Relaxed crystal structures

BiTa7O19 (P-6c2), relaxed in r2SCAN+rVV10:
{"group": "P-6c2", "cell": {"a": 6.21, "c": 20.008}, "sites": [["Bi", "2a", 0, 0, 0], ["Ta", "2c", "1/3", "2/3", 0], ["Ta", "12l", 0.0272, 0.3338, 0.1564], ["O", "4g", 0, 0, 0.1332], ["O", "4h", "1/3", "2/3", 0.1676], ["O", "6k", 0.0439, 0.2893, 0.25], ["O", "12l", 0.0977, 0.3832, 0.057], ["O", "12l", 0.4201, 0.0866, 0.6538]]}

C42Bi2O3 (P3), relaxed in r2SCAN+rVV10:
{"group": "P3", "cell": {"a": 6.488, "c": 14.08}, "sites": [["Bi", "1b", "1/3", "2/3", 0.0657], ["Bi", "1c", "2/3", "1/3", 0.0664], ["O", "3d", 0.4984, 0.0005, -0.0006], ["C", "1a", 0, 0, 0.3115], ["C", "3d", 0.1429, 0.4286, 0.3128], ["C", "3d", 0.4285, 0.2857, 0.3121], ["C", "1b", "1/3", "2/3", 0.3138], ["C", "3d", 0.4762, 0.0952, 0.3123], ["C", "3d", 0.762, 0.9524, 0.312], ["C", "1b", "1/3", "2/3", 0.5489], ["C", "3d", 0.4762, 0.0952, 0.5489], ["C", "3d", 0.7619, 0.9524, 0.5489], ["C", "1c", "2/3", "1/3", 0.549], ["C", "3d", 0.8095, 0.7619, 0.5489], ["C", "3d", 0.0952, 0.619, 0.5489], ["C", "1c", "2/3", "1/3", 0.7862], ["C", "3d", 0.8095, 0.7618, 0.7863], ["C", "3d", 0.0953, 0.6192, 0.7854], ["C", "1a", 0, 0, 0.7866], ["C", "3d", 0.1429, 0.4286, 0.7855], ["C", "3d", 0.4285, 0.2857, 0.786]]}

Bi2C40(CO3)3 (P3), relaxed in r2SCAN+rVV10:
{"group": "P3", "cell": {"a": 4.912, "c": 25.068}, "sites": [["Bi", "1c", "2/3", "1/3", 0.066], ["Bi", "1b", "1/3", "2/3", 0.2049], ["C", "1b", "1/3", "2/3", 0.0341], ["O", "3d", 0.6296, 0.7678, 0.0349], ["C", "1a", 0, 0, 0.1367], ["O", "3d", 0.2818, 0.2368, 0.138], ["C", "1a", 0, 0, 0.2519], ["O", "3d", 0.2733, 0.0245, 0.2514], ["C", "1a", 0, 0, 0.3756], ["C", "3d", 0.5001, 0, 0.3754], ["C", "1c", "2/3", "1/3", 0.3753], ["C", "3d", 0.1667, 0.8332, 0.3755], ["C", "1b", "1/3", "2/3", 0.5092], ["C", "3d", 0.8333, 0.1667, 0.5092], ["C", "1c", "2/3", "1/3", 0.5092], ["C", "3d", 0.1667, 0.8333, 0.5092], ["C", "1a", 0, 0, 0.6429], ["C", "3d", 0.5, 0, 0.6429], ["C", "1b", "1/3", "2/3", 0.6429], ["C", "3d", 0.8333, 0.1667, 0.6429], ["C", "1a", 0, 0, 0.7765], ["C", "3d", 0.5, 0, 0.7765], ["C", "1c", "2/3", "1/3", 0.7765], ["C", "3d", 0.1667, 0.8333, 0.7765], ["C", "1b", "1/3", "2/3", 0.91], ["C", "3d", 0.8335, 0.1665, 0.9103], ["C", "1c", "2/3", "1/3", 0.9106], ["C", "3d", 0.1666, 0.8334, 0.9101]]}

Bi2C40(CO3)3 (R3), relaxed in r2SCAN+rVV10:
{"group": "R3", "cell": {"a": 4.911, "c": 74.9}, "sites": [["Bi", "3a", 0, 0, 0.3554], ["Bi", "3a", 0, 0, 0.7351], ["C", "3a", 0, 0, 0.6784], ["O", "9b", 0.3693, 0.2262, 0.012], ["C", "3a", 0, 0, 0.0458], ["O", "9b", 0.716, 0.767, 0.0463], ["C", "3a", 0, 0, 0.0843], ["O", "9b", 0.7282, 0.9788, 0.0842], ["C", "3a", 0, 0, 0.1258], ["C", "9b", 0.5, 0, 0.1258], ["C", "3a", 0, 0, 0.459], ["C", "9b", 0.8333, 0.1668, 0.1258], ["C", "3a", 0, 0, 0.8371], ["C", "9b", 0.1667, 0.8333, 0.1705], ["C", "3a", 0, 0, 0.5038], ["C", "9b", 0.8333, 0.1667, 0.1705], ["C", "3a", 0, 0, 0.2151], ["C", "9b", 0.5, 0, 0.2151], ["C", "3a", 0, 0, 0.8818], ["C", "9b", 0.1667, 0.8333, 0.2151], ["C", "3a", 0, 0, 0.2598], ["C", "9b", 0.5, 0, 0.2598], ["C", "3a", 0, 0, 0.5932], ["C", "9b", 0.8333, 0.1667, 0.2598], ["C", "3a", 0, 0, 0.9712], ["C", "9b", 0.1667, 0.8334, 0.3045], ["C", "3a", 0, 0, 0.6378], ["C", "9b", 0.8333, 0.1668, 0.3045]]}

Bi2C40(CO3)3 (P321), relaxed in r2SCAN+rVV10:
{"group": "P321", "cell": {"a": 4.912, "c": 24.926}, "sites": [["Bi", "2d", "1/3", "2/3", 0.07], ["C", "1a", 0, 0, 0], ["O", "3e", 0.7377, 0, 0], ["C", "2d", "1/3", "2/3", 0.8913], ["O", "6g", 0.6228, 0.7376, 0.892], ["C", "2c", 0, 0, 0.2316], ["C", "6g", 0.5, 0, 0.2318], ["C", "2d", "1/3", "2/3", 0.7681], ["C", "6g", 0.1666, 0.8334, 0.2317], ["C", "2c", 0, 0, 0.3659], ["C", "6g", 0.5, 0, 0.3659], ["C", "2d", "1/3", "2/3", 0.3659], ["C", "6g", 0.8333, 0.1667, 0.3659], ["C", "2d", "1/3", "2/3", 0.5], ["C", "6g", 0.8333, 0.1667, 0.5]]}
